Relaxed point defects in BiIn2O3F3 (P21/c)

Each is one defect in a periodic cell, named by the atoms that it adds and removes. Nearby atoms may have rearranged, and its site needn't be the most stable one. Unless it was free, the lattice is the bulk crystal's, which may come from another functional.

One interstitial H atom (Bi16F48HIn32O48, charge +1), loosely relaxed in r2SCAN+rVV10:
145
Lattice="-1.4661 0 11.0259 -10.1788 0 -5.4862 0 -15.8372 0" pbc="T T T"
F -9.838 -14.548 -5.216
Bi -8.826 -7.936 -4.266
In -9.007 -2.692 -3.899
In -9.658 -12.98 -3.777
F -7.252 -3.907 -3.624
O -7.889 -14.068 -3.192
F -7.427 -9.593 -2.905
O -10.366 -1.383 -2.934
O -5.397 -11.731 -2.762
O -10.215 -4.111 -2.729
O -5.295 -14.519 -2.554
F -8.195 -6.25 -2.554
O -7.631 -1.468 -2.592
F -10.184 -9.121 -2.414
F -4.722 -9.115 -2.433
F -8.411 -11.94 -1.795
In -6.13 -2.785 -1.693
In -6.587 -13.108 -1.605
Bi -3.752 -15.791 -1.505
Bi -9.313 -0.086 -1.457
Bi -6.809 -7.897 -1.193
In -9.388 -5.254 -1.132
In -3.917 -5.26 -1.142
In -4.396 -10.651 -1.015
In -9.877 -10.649 -0.97
F -7.673 -3.974 -0.851
F -2.189 -3.993 -0.878
F -7.731 -14.346 -0.381
F -5.837 -1.219 -0.284
F -2.363 -14.191 -0.16
O -5.273 -6.574 -0.18
O -8.358 -9.38 -0.104
O -2.908 -9.347 -0.13
O -10.718 -6.563 -0.14
O -5.771 -12.02 0.017
O -0.398 -11.953 0.007
O -10.601 -3.787 0.027
O -5.129 -3.83 0.016
O -5.649 -9.267 0.195
O -0.193 -9.237 0.201
O -8.013 -6.462 0.169
O -2.559 -6.457 0.161
F -8.645 -1.596 0.195
F -3.11 -1.633 0.199
F -10.435 -14.65 0.321
F -5.046 -14.664 0.361
F -8.677 -11.894 0.93
F -3.274 -11.812 0.925
In -6.501 -5.188 1.047
In -1.047 -5.182 1.04
In -6.978 -10.58 1.187
In -1.564 -10.515 1.186
Bi -9.557 -7.943 1.246
Bi -4.127 -7.932 1.226
Bi -1.719 -0.026 1.546
In -4.301 -2.671 1.601
Bi -7.145 -0.017 1.576
In -4.756 -13.086 1.75
In -9.74 -2.695 1.653
In -10.232 -13.085 1.77
F -7.988 -3.902 1.88
F -2.55 -3.909 1.88
F -6.177 -6.717 2.475
F -0.734 -6.723 2.466
O -8.71 -14.378 2.638
O -3.238 -14.385 2.635
F -8.181 -9.59 2.611
F -2.76 -9.545 2.615
O -11.072 -1.344 2.597
O -5.634 -1.348 2.602
O -6.139 -11.736 2.77
O -0.771 -11.688 2.794
O -10.941 -4.1 2.793
O -5.485 -4.106 2.767
O -0.527 -14.468 2.947
O -8.367 -1.454 2.921
O -2.927 -1.454 2.899
O -5.997 -14.488 2.969
F -8.921 -6.256 2.95
F -3.465 -6.275 2.95
F -10.926 -9.108 3.091
F -5.475 -9.124 3.074
F -9.116 -11.935 3.698
F -3.649 -11.947 3.686
In -6.862 -2.77 3.792
In -1.44 -2.782 3.762
In -7.351 -13.147 3.909
Bi -9.929 -15.813 3.983
Bi -4.444 -15.812 3.971
In -1.896 -13.163 3.955
Bi -7.54 -7.901 4.323
Bi -2.085 -7.893 4.33
In -10.116 -5.262 4.377
In -4.665 -5.27 4.358
In -5.139 -10.662 4.502
In -10.614 -10.639 4.516
F -8.374 -4.005 4.637
F -2.935 -4.005 4.64
F -1.061 -1.091 5.05
O -5.999 -6.584 5.344
F -6.593 -1.229 5.252
F -8.453 -14.2 5.387
F -3.044 -14.211 5.368
O -9.093 -9.36 5.389
O -3.631 -9.384 5.391
O -11.452 -6.566 5.371
O -6.514 -12.043 5.527
O -1.051 -12.026 5.549
O -11.319 -3.818 5.541
O -5.857 -3.828 5.527
O -6.382 -9.278 5.707
O -0.928 -9.264 5.725
O -8.748 -6.465 5.677
O -3.29 -6.467 5.679
F -9.288 -1.66 5.71
F -3.845 -1.654 5.709
F -5.759 -14.728 5.898
F -3.998 -11.85 6.435
F -9.511 -11.795 6.409
In -1.77 -5.183 6.55
In -7.232 -5.192 6.559
In -7.726 -10.588 6.676
In -2.267 -10.585 6.706
Bi -4.848 -7.956 6.742
H -8.952 -13.857 6.958
Bi -7.779 -0.21 7.046
In -4.98 -2.729 7.133
Bi -2.477 -0.032 7.105
In -5.503 -13.113 7.251
F -3.255 -3.935 7.414
F -6.941 -6.746 7.969
F -1.456 -6.707 7.99
F -3.456 -9.576 8.125
O -6.328 -1.408 8.109
O -3.992 -14.399 8.158
O -1.429 -11.74 8.295
O -6.22 -4.127 8.285
O -1.29 -14.49 8.448
O -3.647 -1.465 8.44
F -4.221 -6.281 8.453
F -4.384 -11.95 9.191
In -2.134 -2.745 9.322
In -2.624 -13.168 9.457
Bi -2.813 -7.878 9.824
F -1.81 -1.165 10.712

One interstitial H atom (Bi16F48HIn32O48, charge -1), loosely relaxed in r2SCAN+rVV10:
145
Lattice="-1.4661 0 11.0259 -10.1788 0 -5.4862 0 -15.8372 0" pbc="T T T"
F -9.828 -14.61 -5.206
Bi -8.829 -7.922 -4.276
In -9.064 -2.644 -3.857
In -9.493 -13.084 -3.758
F -7.289 -3.888 -3.636
O -7.972 -14.345 -2.884
F -7.444 -9.56 -2.911
O -10.382 -1.314 -2.853
O -5.413 -11.722 -2.741
O -10.297 -4.043 -2.709
O -5.265 -14.467 -2.565
F -8.261 -6.243 -2.566
O -7.665 -1.442 -2.583
F -4.747 -9.122 -2.478
F -10.157 -9.078 -2.397
F -8.356 -11.898 -1.809
In -6.135 -2.743 -1.735
In -6.614 -13.149 -1.579
Bi -9.184 -15.803 -1.495
Bi -3.751 -15.821 -1.529
Bi -6.835 -7.874 -1.198
In -9.435 -5.216 -1.15
In -3.946 -5.233 -1.219
In -4.413 -10.662 -1.035
In -9.869 -10.642 -0.992
F -2.163 -4.056 -0.895
F -7.651 -4.019 -0.91
F -2.35 -14.175 -0.166
O -2.895 -9.402 -0.162
O -5.276 -6.557 -0.201
F -5.768 -1.225 -0.241
F -7.757 -14.16 -0.133
O -8.356 -9.354 -0.113
O -10.734 -6.546 -0.13
O -5.767 -12.019 0.027
O -0.326 -12.012 0.01
O -5.147 -3.824 -0.04
O -5.667 -9.27 0.149
O -8.039 -6.45 0.146
O -2.57 -6.48 0.143
O -10.59 -3.8 0.059
F -10.525 -14.516 0.25
O -0.185 -9.262 0.208
F -8.428 -1.681 0.185
F -3.083 -1.659 0.164
F -5.069 -14.647 0.344
F -8.736 -11.798 0.936
F -3.266 -11.835 0.935
In -6.519 -5.168 1.014
In -1.076 -5.153 1.042
In -6.969 -10.581 1.194
In -1.529 -10.59 1.171
Bi -9.557 -7.922 1.235
Bi -4.113 -7.947 1.175
In -4.314 -2.66 1.548
In -9.76 -2.61 1.581
Bi -7.162 -0.019 1.559
Bi -1.718 -0.027 1.572
In -10.229 -13.079 1.766
In -4.763 -13.101 1.765
F -2.662 -3.981 1.776
F -8.023 -3.909 1.879
F -6.265 -6.752 2.409
F -0.778 -6.694 2.468
O -8.705 -14.368 2.635
F -8.146 -9.551 2.61
F -2.685 -9.518 2.572
O -5.632 -1.36 2.584
O -11.099 -1.346 2.639
O -3.261 -14.389 2.664
O -5.501 -4.119 2.718
O -6.151 -11.761 2.784
O -0.687 -11.722 2.774
O -10.958 -4.087 2.793
O -0.546 -14.474 2.94
O -2.931 -1.46 2.877
O -8.404 -1.443 2.876
O -5.992 -14.511 2.979
F -5.446 -9.153 3.011
F -3.606 -6.419 2.964
F -8.96 -6.25 2.964
F -10.902 -9.114 3.103
F -9.076 -11.915 3.7
F -3.622 -11.91 3.676
In -6.889 -2.748 3.739
In -1.49 -2.665 3.942
Bi -9.924 -15.803 3.979
Bi -4.484 -15.832 4.013
In -7.331 -13.189 3.986
In -1.879 -13.174 3.958
Bi -2.092 -7.874 4.33
Bi -7.559 -7.843 4.324
In -4.652 -5.216 4.346
In -10.12 -5.224 4.394
F -2.695 -4.387 4.388
In -10.588 -10.657 4.527
In -5.147 -10.646 4.485
F -8.353 -3.991 4.658
F -6.744 -1.091 5.078
O -6.01 -6.5 5.337
F -0.754 -1.131 5.284
F -8.583 -14.152 5.378
F -3.107 -14.197 5.356
O -3.637 -9.372 5.371
O -9.088 -9.337 5.39
O -11.46 -6.554 5.372
O -6.521 -11.96 5.541
O -1.075 -11.981 5.53
O -5.807 -3.71 5.454
F -3.032 -2.174 5.517
O -11.315 -3.818 5.565
F -5.917 -14.507 5.724
O -6.387 -9.225 5.674
O -0.924 -9.247 5.72
O -3.312 -6.494 5.705
O -8.74 -6.425 5.695
F -9.345 -1.629 5.738
H -4.645 -0.765 6.307
F -3.999 -11.826 6.432
F -9.47 -11.781 6.45
In -1.801 -5.159 6.57
In -7.2 -5.093 6.551
In -2.263 -10.572 6.695
In -7.706 -10.544 6.697
Bi -4.841 -7.92 6.716
In -4.926 -2.485 6.982
Bi -2.532 -0.07 7.068
Bi -7.923 -0.022 7.089
In -5.504 -13.085 7.251
F -3.361 -3.975 7.391
F -1.477 -6.719 7.979
F -6.92 -6.647 7.998
O -3.989 -14.391 8.124
F -3.452 -9.533 8.088
O -6.184 -4.04 8.207
O -6.407 -1.336 8.155
O -1.424 -11.727 8.29
O -1.284 -14.49 8.432
F -4.207 -6.32 8.464
O -3.611 -1.46 8.512
F -4.363 -11.932 9.175
In -2.131 -2.751 9.342
In -2.614 -13.184 9.444
Bi -2.81 -7.885 9.834
F -1.814 -1.225 10.808

One interstitial H atom (Bi16F48HIn32O48, atomic moments summing to 0.6 μB), loosely relaxed in r2SCAN+rVV10:
145
Lattice="-1.4661 0 11.0259 -10.1788 0 -5.4862 0 -15.8372 0" pbc="T T T"
F -9.802 -14.633 -5.185
Bi -8.826 -7.936 -4.281
In -9.018 -2.671 -3.899
In -9.488 -13.087 -3.759
F -7.271 -3.909 -3.644
O -7.981 -14.381 -2.878
F -7.435 -9.564 -2.906
O -10.352 -1.344 -2.921
O -5.418 -11.731 -2.725
O -10.221 -4.094 -2.739
O -5.276 -14.486 -2.567
F -8.206 -6.264 -2.562
O -7.651 -1.456 -2.591
F -4.722 -9.132 -2.461
F -10.158 -9.103 -2.411
F -8.354 -11.929 -1.824
In -6.132 -2.75 -1.723
In -6.609 -13.167 -1.566
Bi -9.201 -15.812 -1.522
Bi -3.739 -15.813 -1.55
Bi -6.808 -7.888 -1.191
In -3.927 -5.249 -1.17
In -9.389 -5.246 -1.147
In -9.854 -10.657 -0.998
In -4.406 -10.658 -1.013
F -7.644 -4.002 -0.888
F -2.182 -4.009 -0.902
F -5.827 -1.191 -0.307
F -7.782 -14.201 -0.154
F -2.328 -14.189 -0.172
O -10.717 -6.565 -0.154
O -5.262 -6.568 -0.18
O -8.347 -9.369 -0.115
O -2.892 -9.373 -0.142
O -5.773 -12.018 0.028
O -0.313 -12.012 0.008
O -10.583 -3.81 0.02
O -5.13 -3.819 -0.006
O -2.554 -6.462 0.146
O -5.644 -9.264 0.189
O -0.184 -9.262 0.191
O -8.011 -6.46 0.161
F -8.569 -1.636 0.198
F -3.123 -1.638 0.168
F -10.531 -14.618 0.311
F -5.063 -14.641 0.318
F -8.713 -11.829 0.928
F -3.261 -11.833 0.917
In -6.499 -5.174 1.035
In -1.046 -5.171 1.026
In -6.969 -10.583 1.195
In -1.52 -10.587 1.167
Bi -9.555 -7.94 1.23
Bi -4.099 -7.941 1.207
Bi -1.702 -0.022 1.538
In -9.746 -2.667 1.613
In -4.293 -2.673 1.584
Bi -7.164 -0.024 1.57
In -4.767 -13.097 1.746
In -10.223 -13.089 1.752
F -2.555 -3.912 1.846
F -7.999 -3.906 1.869
F -6.189 -6.718 2.462
F -0.735 -6.71 2.455
O -8.712 -14.381 2.631
O -3.256 -14.393 2.622
F -8.164 -9.571 2.606
F -2.693 -9.552 2.58
O -5.62 -1.352 2.58
O -11.083 -1.348 2.59
O -6.142 -11.749 2.782
O -0.683 -11.732 2.764
O -10.952 -4.097 2.773
O -5.49 -4.101 2.752
O -0.552 -14.484 2.931
F -8.936 -6.259 2.947
F -3.483 -6.29 2.933
O -8.371 -1.454 2.923
O -2.918 -1.457 2.889
O -6.001 -14.499 2.96
F -5.453 -9.137 3.043
F -10.893 -9.105 3.099
F -9.083 -11.926 3.691
F -3.626 -11.925 3.663
In -6.862 -2.746 3.794
In -1.414 -2.74 3.787
In -1.881 -13.168 3.929
Bi -4.444 -0.002 3.948
Bi -9.933 -15.81 3.975
In -7.341 -13.172 3.951
Bi -7.542 -7.886 4.322
Bi -2.073 -7.892 4.309
In -4.661 -5.258 4.344
In -10.118 -5.245 4.367
In -10.585 -10.656 4.514
In -5.138 -10.66 4.49
F -2.876 -4.074 4.577
F -8.378 -3.995 4.627
F -6.528 -1.206 5.229
F -1.088 -1.177 5.189
F -3.072 -14.18 5.344
O -5.996 -6.571 5.336
F -8.549 -14.184 5.356
O -9.081 -9.361 5.395
O -3.625 -9.376 5.366
O -11.449 -6.565 5.357
O -6.514 -11.997 5.541
O -1.05 -12.01 5.519
O -11.318 -3.813 5.53
O -5.861 -3.826 5.503
F -3.746 -1.796 5.624
O -6.376 -9.259 5.696
O -0.917 -9.26 5.703
O -8.743 -6.457 5.672
O -3.29 -6.477 5.662
F -9.313 -1.634 5.711
F -5.888 -14.555 5.783
F -9.45 -11.818 6.446
F -3.996 -11.821 6.425
In -1.781 -5.173 6.536
In -7.229 -5.172 6.551
H -4.853 -0.001 6.641
In -7.706 -10.568 6.706
In -2.25 -10.584 6.681
Bi -4.831 -7.944 6.721
In -5.024 -2.657 7.083
Bi -7.928 -0.024 7.089
Bi -2.46 -0.032 7.06
In -5.507 -13.06 7.269
F -3.298 -3.935 7.367
F -6.933 -6.72 7.974
F -1.473 -6.71 7.971
O -3.99 -14.341 8.142
F -3.422 -9.548 8.092
O -6.372 -1.357 8.099
O -1.411 -11.729 8.276
O -6.221 -4.098 8.262
O -1.287 -14.486 8.444
O -3.652 -1.469 8.407
F -4.219 -6.293 8.453
F -4.354 -11.901 9.186
In -2.144 -2.747 9.29
In -2.612 -13.159 9.441
Bi -2.806 -7.889 9.821
F -1.851 -1.187 10.701
